Relaxed surfaces of Mn2B (Fddd)

Miller indices refer to the conventional cell with roughly a = 4.1 Å, b = 7.1 Å, c = 14.3 Å. A slab's termination, or an adsorbate's site, needn't be the most stable one. Unless it was free, the lattice is the bulk crystal's, which may come from another functional.

A (013) slab with H added as an adsorbate (40 B, 1 H and 80 Mn atoms, net moment 8.3 μB), relaxed in r2SCAN with the first 64 atoms held:
121
Lattice="8.303 0 0 0 13.1171 0 0 0 23.3575" pbc="T T F"
Mn 2.603 2.948 5.946
Mn 6.755 2.948 5.946
Mn 1.548 9.507 5.946
Mn 5.7 9.507 5.946
B 3.707 6.194 6.022
B 7.858 6.194 6.022
B 0.445 12.753 6.022
B 4.596 12.753 6.022
Mn 2.547 0.195 6.151
Mn 6.699 0.195 6.151
Mn 1.604 6.753 6.151
Mn 5.756 6.753 6.151
Mn 0.594 4.53 6.547
Mn 4.745 4.53 6.547
Mn 3.558 11.089 6.547
Mn 7.709 11.089 6.547
Mn 0.499 1.77 6.63
Mn 4.65 1.77 6.63
B 2.685 4.952 6.627
B 6.837 4.952 6.627
Mn 3.653 8.328 6.63
Mn 7.804 8.328 6.63
B 1.466 11.51 6.627
B 5.618 11.51 6.627
B 1.464 3.193 7.967
B 5.615 3.193 7.967
B 2.688 9.751 7.967
B 6.839 9.751 7.967
Mn 3.626 6.296 8.135
Mn 7.778 6.296 8.135
Mn 0.525 12.855 8.135
Mn 4.677 12.855 8.135
Mn 2.611 1.405 8.356
Mn 6.762 1.405 8.356
Mn 3.584 3.636 8.433
Mn 7.735 3.636 8.433
Mn 1.541 7.964 8.356
Mn 5.692 7.964 8.356
Mn 0.568 10.194 8.433
Mn 4.719 10.194 8.433
Mn 1.575 5.278 8.686
Mn 5.726 5.278 8.686
Mn 2.577 11.837 8.686
Mn 6.728 11.837 8.686
B 0.527 1.823 8.851
B 4.679 1.823 8.851
B 3.624 8.381 8.851
B 7.776 8.381 8.851
B 3.589 0.207 9.976
B 7.741 0.207 9.976
B 0.562 6.765 9.976
B 4.714 6.765 9.976
Mn 1.522 3.303 10.134
Mn 5.674 3.303 10.134
Mn 2.629 9.862 10.134
Mn 6.781 9.862 10.134
Mn 1.543 0.637 10.445
Mn 5.695 0.637 10.445
Mn 3.619 4.931 10.413
Mn 7.771 4.931 10.413
Mn 2.608 7.196 10.445
Mn 6.76 7.196 10.445
Mn 0.532 11.49 10.413
Mn 4.684 11.49 10.413
Mn 3.599 2.262 10.722
Mn 7.75 2.26 10.724
Mn 0.547 8.832 10.733
Mn 4.695 8.82 10.738
B 1.521 5.354 10.879
B 5.661 5.36 10.884
B 2.634 11.918 10.877
B 6.794 11.922 10.882
B 6.744 3.748 11.994
B 2.598 3.757 11.991
B 1.547 10.322 12
B 5.709 10.307 11.995
Mn 0.506 6.858 12.141
Mn 3.655 0.278 12.158
Mn 7.805 0.296 12.182
Mn 4.629 6.834 12.17
Mn 1.52 1.935 12.42
Mn 5.65 1.933 12.427
Mn 2.623 8.491 12.447
Mn 6.788 8.48 12.441
Mn 0.524 4.154 12.483
Mn 4.675 4.167 12.499
Mn 3.621 10.727 12.51
Mn 7.775 10.733 12.505
Mn 2.565 5.833 12.725
Mn 6.746 5.832 12.71
Mn 1.559 12.418 12.717
Mn 5.707 12.401 12.714
B 3.531 2.37 12.892
B 7.689 2.38 12.892
B 0.608 8.944 12.908
B 4.777 8.938 12.906
B 4.761 0.617 14.173
B 0.588 0.667 14.234
Mn 2.592 3.826 14.2
Mn 6.72 3.831 14.21
B 3.51 7.148 14.223
B 7.713 7.177 14.199
Mn 1.554 10.416 14.194
Mn 5.745 10.409 14.176
Mn 6.815 1.072 14.321
Mn 0.483 5.433 14.412
Mn 2.663 1.127 14.461
Mn 1.488 7.738 14.546
Mn 5.64 7.664 14.464
Mn 7.811 11.974 14.648
Mn 4.645 5.38 14.721
B 2.489 5.879 14.817
Mn 3.67 11.925 14.825
B 1.57 12.499 14.812
B 5.771 12.518 14.83
Mn 4.694 2.64 14.921
Mn 0.511 2.732 14.91
B 6.812 5.882 14.863
Mn 3.62 9.242 14.877
Mn 7.747 9.245 14.9
H 3.576 10.597 15.921

A (013) slab with N added as an adsorbate (40 B, 80 Mn and 1 N atoms, net moment 3.1 μB), relaxed in r2SCAN with the first 64 atoms held:
121
Lattice="8.303 0 0 0 13.1171 0 0 0 23.3575" pbc="T T F"
Mn 2.603 2.948 5.946
Mn 6.755 2.948 5.946
Mn 1.548 9.507 5.946
Mn 5.7 9.507 5.946
B 3.707 6.194 6.022
B 7.858 6.194 6.022
B 0.445 12.753 6.022
B 4.596 12.753 6.022
Mn 2.547 0.195 6.151
Mn 6.699 0.195 6.151
Mn 1.604 6.753 6.151
Mn 5.756 6.753 6.151
Mn 0.594 4.53 6.547
Mn 4.745 4.53 6.547
Mn 3.558 11.089 6.547
Mn 7.709 11.089 6.547
Mn 0.499 1.77 6.63
Mn 4.65 1.77 6.63
B 2.685 4.952 6.627
B 6.837 4.952 6.627
Mn 3.653 8.328 6.63
Mn 7.804 8.328 6.63
B 1.466 11.51 6.627
B 5.618 11.51 6.627
B 1.464 3.193 7.967
B 5.615 3.193 7.967
B 2.688 9.751 7.967
B 6.839 9.751 7.967
Mn 3.626 6.296 8.135
Mn 7.778 6.296 8.135
Mn 0.525 12.855 8.135
Mn 4.677 12.855 8.135
Mn 2.611 1.405 8.356
Mn 6.762 1.405 8.356
Mn 3.584 3.636 8.433
Mn 7.735 3.636 8.433
Mn 1.541 7.964 8.356
Mn 5.692 7.964 8.356
Mn 0.568 10.194 8.433
Mn 4.719 10.194 8.433
Mn 1.575 5.278 8.686
Mn 5.726 5.278 8.686
Mn 2.577 11.837 8.686
Mn 6.728 11.837 8.686
B 0.527 1.823 8.851
B 4.679 1.823 8.851
B 3.624 8.381 8.851
B 7.776 8.381 8.851
B 3.589 0.207 9.976
B 7.741 0.207 9.976
B 0.562 6.765 9.976
B 4.714 6.765 9.976
Mn 1.522 3.303 10.134
Mn 5.674 3.303 10.134
Mn 2.629 9.862 10.134
Mn 6.781 9.862 10.134
Mn 1.543 0.637 10.445
Mn 5.695 0.637 10.445
Mn 3.619 4.931 10.413
Mn 7.771 4.931 10.413
Mn 2.608 7.196 10.445
Mn 6.76 7.196 10.445
Mn 0.532 11.49 10.413
Mn 4.684 11.49 10.413
Mn 3.605 2.269 10.731
Mn 7.749 2.271 10.711
Mn 0.553 8.827 10.72
Mn 4.706 8.827 10.719
B 1.513 5.342 10.913
B 5.668 5.361 10.894
B 2.64 11.919 10.878
B 6.78 11.907 10.867
B 6.755 3.746 12.035
B 2.571 3.766 12.014
B 1.547 10.319 11.997
B 5.699 10.322 11.996
Mn 7.794 0.271 12.13
Mn 3.665 0.287 12.159
Mn 0.505 6.865 12.178
Mn 4.651 6.86 12.169
Mn 1.5 1.905 12.363
Mn 5.657 1.921 12.43
Mn 2.635 8.524 12.415
Mn 6.791 8.511 12.427
Mn 3.619 10.736 12.498
Mn 7.768 10.73 12.483
Mn 0.5 4.139 12.589
Mn 4.681 4.162 12.555
Mn 2.601 5.858 12.747
Mn 1.573 12.378 12.7
Mn 5.708 12.394 12.705
Mn 6.751 5.85 12.756
B 7.667 2.303 12.86
B 3.48 2.405 12.91
B 0.594 8.966 12.892
B 4.746 8.957 12.884
B 0.604 0.635 13.952
B 4.771 0.604 14.18
B 3.572 7.234 14.205
B 7.713 7.261 14.207
Mn 1.575 10.401 14.232
Mn 5.725 10.367 14.208
Mn 2.701 1.083 14.339
Mn 2.444 3.839 14.274
Mn 6.907 3.816 14.294
Mn 5.648 7.647 14.297
Mn 1.521 7.695 14.286
Mn 6.806 1.129 14.492
Mn 7.815 11.97 14.61
N 0.522 3.772 14.716
Mn 4.636 5.428 14.712
Mn 3.631 11.947 14.75
B 5.73 12.436 14.79
B 1.534 12.565 14.835
Mn 4.657 2.67 14.915
B 2.539 6.028 14.859
B 6.69 6.015 14.864
Mn 3.632 9.214 14.908
Mn 7.774 9.235 14.919
Mn 0.476 5.601 14.96
Mn 0.732 2.071 15.532

A (013) slab (40 B and 80 Mn atoms, net moment 3.4 μB), relaxed in r2SCAN with the first 64 atoms held:
120
Lattice="8.303 0 0 0 13.1171 0 0 0 23.3575" pbc="T T F"
Mn 2.603 2.948 5.946
Mn 6.755 2.948 5.946
Mn 1.548 9.507 5.946
Mn 5.7 9.507 5.946
B 3.707 6.194 6.022
B 7.858 6.194 6.022
B 0.445 12.753 6.022
B 4.596 12.753 6.022
Mn 2.547 0.195 6.151
Mn 6.699 0.195 6.151
Mn 1.604 6.753 6.151
Mn 5.756 6.753 6.151
Mn 0.594 4.53 6.547
Mn 4.745 4.53 6.547
Mn 3.558 11.089 6.547
Mn 7.709 11.089 6.547
Mn 0.499 1.77 6.63
Mn 4.65 1.77 6.63
B 2.685 4.952 6.627
B 6.837 4.952 6.627
Mn 3.653 8.328 6.63
Mn 7.804 8.328 6.63
B 1.466 11.51 6.627
B 5.618 11.51 6.627
B 1.464 3.193 7.967
B 5.615 3.193 7.967
B 2.688 9.751 7.967
B 6.839 9.751 7.967
Mn 3.626 6.296 8.135
Mn 7.778 6.296 8.135
Mn 0.525 12.855 8.135
Mn 4.677 12.855 8.135
Mn 2.611 1.405 8.356
Mn 6.762 1.405 8.356
Mn 3.584 3.636 8.433
Mn 7.735 3.636 8.433
Mn 1.541 7.964 8.356
Mn 5.692 7.964 8.356
Mn 0.568 10.194 8.433
Mn 4.719 10.194 8.433
Mn 1.575 5.278 8.686
Mn 5.726 5.278 8.686
Mn 2.577 11.837 8.686
Mn 6.728 11.837 8.686
B 0.527 1.823 8.851
B 4.679 1.823 8.851
B 3.624 8.381 8.851
B 7.776 8.381 8.851
B 3.589 0.207 9.976
B 7.741 0.207 9.976
B 0.562 6.765 9.976
B 4.714 6.765 9.976
Mn 1.522 3.303 10.134
Mn 5.674 3.303 10.134
Mn 2.629 9.862 10.134
Mn 6.781 9.862 10.134
Mn 1.543 0.637 10.445
Mn 5.695 0.637 10.445
Mn 3.619 4.931 10.413
Mn 7.771 4.931 10.413
Mn 2.608 7.196 10.445
Mn 6.76 7.196 10.445
Mn 0.532 11.49 10.413
Mn 4.684 11.49 10.413
Mn 3.602 2.265 10.731
Mn 7.753 2.265 10.731
Mn 0.554 8.823 10.72
Mn 4.705 8.823 10.721
B 1.512 5.362 10.884
B 5.665 5.361 10.884
B 2.637 11.917 10.874
B 6.788 11.917 10.874
B 2.598 3.744 12.01
B 6.749 3.745 12.01
B 1.549 10.312 12.001
B 5.7 10.312 12.001
Mn 3.661 0.282 12.161
Mn 7.811 0.282 12.16
Mn 0.5 6.854 12.173
Mn 4.652 6.853 12.172
Mn 1.514 1.923 12.429
Mn 5.667 1.923 12.43
Mn 2.641 8.498 12.422
Mn 6.793 8.497 12.424
Mn 0.53 4.161 12.515
Mn 4.682 4.16 12.516
Mn 3.617 10.723 12.49
Mn 7.769 10.722 12.488
Mn 2.6 5.843 12.719
Mn 6.752 5.843 12.72
Mn 1.564 12.397 12.709
Mn 5.715 12.396 12.71
B 3.523 2.374 12.909
B 7.676 2.374 12.91
B 0.608 8.937 12.887
B 4.758 8.939 12.886
B 0.61 0.622 14.186
B 4.762 0.619 14.186
Mn 2.58 3.855 14.216
Mn 6.734 3.854 14.217
B 3.545 7.192 14.222
B 7.696 7.192 14.224
Mn 1.567 10.36 14.214
Mn 5.719 10.357 14.214
Mn 1.484 7.609 14.306
Mn 5.636 7.608 14.305
Mn 2.659 1.126 14.46
Mn 6.811 1.128 14.464
Mn 7.796 11.934 14.647
Mn 0.474 5.399 14.718
Mn 4.626 5.399 14.716
Mn 3.645 11.932 14.661
B 2.524 5.958 14.839
B 6.675 5.958 14.84
B 1.564 12.455 14.808
B 5.719 12.453 14.806
Mn 0.538 2.672 14.946
Mn 4.687 2.671 14.937
Mn 3.619 9.188 14.907
Mn 7.772 9.191 14.91

A (013) slab with N added as an adsorbate (40 B, 80 Mn and 1 N atoms, net moment 8.7 μB), relaxed in r2SCAN with the first 64 atoms held:
121
Lattice="8.303 0 0 0 13.1171 0 0 0 23.3575" pbc="T T F"
Mn 2.603 2.948 5.946
Mn 6.755 2.948 5.946
Mn 1.548 9.507 5.946
Mn 5.7 9.507 5.946
B 3.707 6.194 6.022
B 7.858 6.194 6.022
B 0.445 12.753 6.022
B 4.596 12.753 6.022
Mn 2.547 0.195 6.151
Mn 6.699 0.195 6.151
Mn 1.604 6.753 6.151
Mn 5.756 6.753 6.151
Mn 0.594 4.53 6.547
Mn 4.745 4.53 6.547
Mn 3.558 11.089 6.547
Mn 7.709 11.089 6.547
Mn 0.499 1.77 6.63
Mn 4.65 1.77 6.63
B 2.685 4.952 6.627
B 6.837 4.952 6.627
Mn 3.653 8.328 6.63
Mn 7.804 8.328 6.63
B 1.466 11.51 6.627
B 5.618 11.51 6.627
B 1.464 3.193 7.967
B 5.615 3.193 7.967
B 2.688 9.751 7.967
B 6.839 9.751 7.967
Mn 3.626 6.296 8.135
Mn 7.778 6.296 8.135
Mn 0.525 12.855 8.135
Mn 4.677 12.855 8.135
Mn 2.611 1.405 8.356
Mn 6.762 1.405 8.356
Mn 3.584 3.636 8.433
Mn 7.735 3.636 8.433
Mn 1.541 7.964 8.356
Mn 5.692 7.964 8.356
Mn 0.568 10.194 8.433
Mn 4.719 10.194 8.433
Mn 1.575 5.278 8.686
Mn 5.726 5.278 8.686
Mn 2.577 11.837 8.686
Mn 6.728 11.837 8.686
B 0.527 1.823 8.851
B 4.679 1.823 8.851
B 3.624 8.381 8.851
B 7.776 8.381 8.851
B 3.589 0.207 9.976
B 7.741 0.207 9.976
B 0.562 6.765 9.976
B 4.714 6.765 9.976
Mn 1.522 3.303 10.134
Mn 5.674 3.303 10.134
Mn 2.629 9.862 10.134
Mn 6.781 9.862 10.134
Mn 1.543 0.637 10.445
Mn 5.695 0.637 10.445
Mn 3.619 4.931 10.413
Mn 7.771 4.931 10.413
Mn 2.608 7.196 10.445
Mn 6.76 7.196 10.445
Mn 0.532 11.49 10.413
Mn 4.684 11.49 10.413
Mn 3.601 2.267 10.726
Mn 7.754 2.263 10.73
Mn 0.548 8.826 10.74
Mn 4.699 8.821 10.729
B 1.514 5.357 10.876
B 5.664 5.359 10.87
B 2.644 11.929 10.863
B 6.793 11.923 10.874
B 2.6 3.759 12
B 6.751 3.753 12.005
B 1.543 10.297 12.048
B 5.702 10.316 11.991
Mn 3.664 0.295 12.154
Mn 7.819 0.289 12.164
Mn 0.489 6.842 12.159
Mn 4.644 6.841 12.155
Mn 1.524 1.934 12.425
Mn 5.671 1.93 12.43
Mn 2.626 8.481 12.431
Mn 6.78 8.484 12.419
Mn 0.53 4.161 12.506
Mn 4.683 4.163 12.501
Mn 3.613 10.722 12.501
Mn 7.769 10.741 12.517
Mn 6.734 5.849 12.708
Mn 2.583 5.855 12.708
Mn 1.569 12.401 12.698
Mn 5.719 12.419 12.703
B 3.532 2.388 12.898
B 7.68 2.379 12.906
B 0.611 8.94 12.932
B 4.77 8.927 12.9
B 0.613 0.629 14.158
B 4.781 0.635 14.205
Mn 2.599 3.862 14.203
Mn 6.749 3.852 14.206
B 3.547 7.198 14.181
B 7.689 7.197 14.159
Mn 5.701 10.399 14.172
Mn 1.574 10.427 14.301
Mn 6.829 1.133 14.464
Mn 2.683 1.171 14.466
Mn 1.503 7.708 14.488
Mn 5.638 7.707 14.482
Mn 4.665 5.402 14.643
Mn 3.674 11.962 14.628
Mn 0.515 5.4 14.674
B 2.601 5.924 14.821
B 6.743 5.919 14.805
Mn 7.696 9.222 14.848
B 1.643 12.521 14.753
B 5.741 12.464 14.814
Mn 0.549 2.678 14.933
Mn 4.698 2.689 14.94
Mn 3.614 9.255 14.901
Mn 7.849 11.926 14.857
N 0.354 10.445 15.683

A (013) slab with H added as an adsorbate (40 B, 1 H and 80 Mn atoms, net moment 7 μB), relaxed in r2SCAN with the first 64 atoms held:
121
Lattice="8.303 0 0 0 13.1171 0 0 0 23.3575" pbc="T T F"
Mn 2.603 2.948 5.946
Mn 6.755 2.948 5.946
Mn 1.548 9.507 5.946
Mn 5.7 9.507 5.946
B 3.707 6.194 6.022
B 7.858 6.194 6.022
B 0.445 12.753 6.022
B 4.596 12.753 6.022
Mn 2.547 0.195 6.151
Mn 6.699 0.195 6.151
Mn 1.604 6.753 6.151
Mn 5.756 6.753 6.151
Mn 0.594 4.53 6.547
Mn 4.745 4.53 6.547
Mn 3.558 11.089 6.547
Mn 7.709 11.089 6.547
Mn 0.499 1.77 6.63
Mn 4.65 1.77 6.63
B 2.685 4.952 6.627
B 6.837 4.952 6.627
Mn 3.653 8.328 6.63
Mn 7.804 8.328 6.63
B 1.466 11.51 6.627
B 5.618 11.51 6.627
B 1.464 3.193 7.967
B 5.615 3.193 7.967
B 2.688 9.751 7.967
B 6.839 9.751 7.967
Mn 3.626 6.296 8.135
Mn 7.778 6.296 8.135
Mn 0.525 12.855 8.135
Mn 4.677 12.855 8.135
Mn 2.611 1.405 8.356
Mn 6.762 1.405 8.356
Mn 3.584 3.636 8.433
Mn 7.735 3.636 8.433
Mn 1.541 7.964 8.356
Mn 5.692 7.964 8.356
Mn 0.568 10.194 8.433
Mn 4.719 10.194 8.433
Mn 1.575 5.278 8.686
Mn 5.726 5.278 8.686
Mn 2.577 11.837 8.686
Mn 6.728 11.837 8.686
B 0.527 1.823 8.851
B 4.679 1.823 8.851
B 3.624 8.381 8.851
B 7.776 8.381 8.851
B 3.589 0.207 9.976
B 7.741 0.207 9.976
B 0.562 6.765 9.976
B 4.714 6.765 9.976
Mn 1.522 3.303 10.134
Mn 5.674 3.303 10.134
Mn 2.629 9.862 10.134
Mn 6.781 9.862 10.134
Mn 1.543 0.637 10.445
Mn 5.695 0.637 10.445
Mn 3.619 4.931 10.413
Mn 7.771 4.931 10.413
Mn 2.608 7.196 10.445
Mn 6.76 7.196 10.445
Mn 0.532 11.49 10.413
Mn 4.684 11.49 10.413
Mn 3.602 2.265 10.72
Mn 7.752 2.265 10.727
Mn 0.551 8.823 10.729
Mn 4.701 8.822 10.729
B 1.513 5.357 10.877
B 5.664 5.36 10.876
B 2.641 11.919 10.876
B 6.789 11.915 10.875
B 2.6 3.754 12.002
B 6.753 3.755 12.008
B 1.554 10.314 12.007
B 5.706 10.313 12.004
Mn 3.657 0.294 12.169
Mn 7.806 0.286 12.154
Mn 0.495 6.847 12.159
Mn 4.64 6.847 12.161
Mn 1.51 1.929 12.417
Mn 5.674 1.93 12.427
Mn 2.634 8.491 12.429
Mn 6.788 8.49 12.427
Mn 0.532 4.158 12.512
Mn 4.679 4.162 12.516
Mn 3.623 10.724 12.51
Mn 7.777 10.719 12.505
Mn 2.587 5.848 12.713
Mn 6.737 5.853 12.707
Mn 1.567 12.412 12.706
Mn 5.715 12.41 12.711
B 3.531 2.372 12.878
B 7.687 2.367 12.915
B 0.624 8.937 12.911
B 4.778 8.939 12.909
B 0.604 0.66 14.124
B 4.752 0.646 14.198
Mn 2.592 3.838 14.201
Mn 6.746 3.852 14.215
B 3.542 7.201 14.179
B 7.696 7.209 14.17
Mn 1.556 10.424 14.213
Mn 5.713 10.417 14.209
Mn 2.659 1.151 14.441
Mn 6.798 1.145 14.476
Mn 1.495 7.709 14.475
Mn 5.644 7.701 14.461
Mn 0.511 5.408 14.636
Mn 7.792 11.968 14.65
Mn 4.669 5.406 14.686
Mn 3.63 11.974 14.669
B 2.587 5.91 14.8
B 6.753 5.931 14.814
B 1.554 12.506 14.801
B 5.707 12.481 14.813
Mn 0.534 2.683 14.948
Mn 4.687 2.69 14.929
Mn 3.614 9.248 14.944
Mn 7.761 9.248 14.95
H 2.577 2.562 15.466

A (013) slab with S added as an adsorbate (40 B, 80 Mn and 1 S atoms, net moment 5.6 μB), relaxed in r2SCAN with the first 64 atoms held:
121
Lattice="8.303 0 0 0 13.1171 0 0 0 23.3575" pbc="T T F"
Mn 2.603 2.948 5.946
Mn 6.755 2.948 5.946
Mn 1.548 9.507 5.946
Mn 5.7 9.507 5.946
B 3.707 6.194 6.022
B 7.858 6.194 6.022
B 0.445 12.753 6.022
B 4.596 12.753 6.022
Mn 2.547 0.195 6.151
Mn 6.699 0.195 6.151
Mn 1.604 6.753 6.151
Mn 5.756 6.753 6.151
Mn 0.594 4.53 6.547
Mn 4.745 4.53 6.547
Mn 3.558 11.089 6.547
Mn 7.709 11.089 6.547
Mn 0.499 1.77 6.63
Mn 4.65 1.77 6.63
B 2.685 4.952 6.627
B 6.837 4.952 6.627
Mn 3.653 8.328 6.63
Mn 7.804 8.328 6.63
B 1.466 11.51 6.627
B 5.618 11.51 6.627
B 1.464 3.193 7.967
B 5.615 3.193 7.967
B 2.688 9.751 7.967
B 6.839 9.751 7.967
Mn 3.626 6.296 8.135
Mn 7.778 6.296 8.135
Mn 0.525 12.855 8.135
Mn 4.677 12.855 8.135
Mn 2.611 1.405 8.356
Mn 6.762 1.405 8.356
Mn 3.584 3.636 8.433
Mn 7.735 3.636 8.433
Mn 1.541 7.964 8.356
Mn 5.692 7.964 8.356
Mn 0.568 10.194 8.433
Mn 4.719 10.194 8.433
Mn 1.575 5.278 8.686
Mn 5.726 5.278 8.686
Mn 2.577 11.837 8.686
Mn 6.728 11.837 8.686
B 0.527 1.823 8.851
B 4.679 1.823 8.851
B 3.624 8.381 8.851
B 7.776 8.381 8.851
B 3.589 0.207 9.976
B 7.741 0.207 9.976
B 0.562 6.765 9.976
B 4.714 6.765 9.976
Mn 1.522 3.303 10.134
Mn 5.674 3.303 10.134
Mn 2.629 9.862 10.134
Mn 6.781 9.862 10.134
Mn 1.543 0.637 10.445
Mn 5.695 0.637 10.445
Mn 3.619 4.931 10.413
Mn 7.771 4.931 10.413
Mn 2.608 7.196 10.445
Mn 6.76 7.196 10.445
Mn 0.532 11.49 10.413
Mn 4.684 11.49 10.413
Mn 3.606 2.265 10.737
Mn 7.756 2.265 10.73
Mn 0.551 8.823 10.723
Mn 4.703 8.823 10.725
B 1.502 5.371 10.873
B 5.666 5.36 10.879
B 2.638 11.913 10.877
B 6.79 11.919 10.868
B 2.609 3.731 12.038
B 6.752 3.76 11.993
B 1.551 10.318 11.995
B 5.698 10.311 12.002
Mn 3.658 0.279 12.158
Mn 7.812 0.28 12.157
Mn 4.649 6.845 12.154
Mn 0.492 6.859 12.173
Mn 1.523 1.916 12.434
Mn 5.674 1.926 12.431
Mn 2.643 8.494 12.425
Mn 6.778 8.491 12.423
Mn 0.54 4.159 12.509
Mn 4.68 4.183 12.526
Mn 3.625 10.718 12.497
Mn 7.763 10.729 12.493
Mn 2.598 5.839 12.697
Mn 6.744 5.857 12.709
Mn 1.573 12.402 12.716
Mn 5.717 12.403 12.71
B 3.538 2.382 12.917
B 7.686 2.372 12.896
B 4.77 8.929 12.903
B 0.606 8.95 12.878
B 3.513 7.195 14.144
B 0.607 0.631 14.181
B 4.758 0.629 14.155
Mn 6.738 3.845 14.181
Mn 2.568 3.862 14.24
B 7.695 7.192 14.236
Mn 1.559 10.373 14.203
Mn 5.702 10.401 14.21
Mn 1.465 7.638 14.311
Mn 6.816 1.141 14.473
Mn 2.646 1.159 14.508
Mn 5.622 7.668 14.452
Mn 0.466 5.405 14.63
Mn 3.638 11.948 14.642
Mn 7.794 11.941 14.658
Mn 4.77 2.648 14.831
B 6.711 5.913 14.822
B 2.482 5.97 14.77
B 1.56 12.465 14.814
B 5.716 12.476 14.813
Mn 0.524 2.694 14.917
Mn 4.599 5.382 14.871
Mn 3.598 9.21 14.918
Mn 7.77 9.217 14.914
S 3.522 3.748 16.271
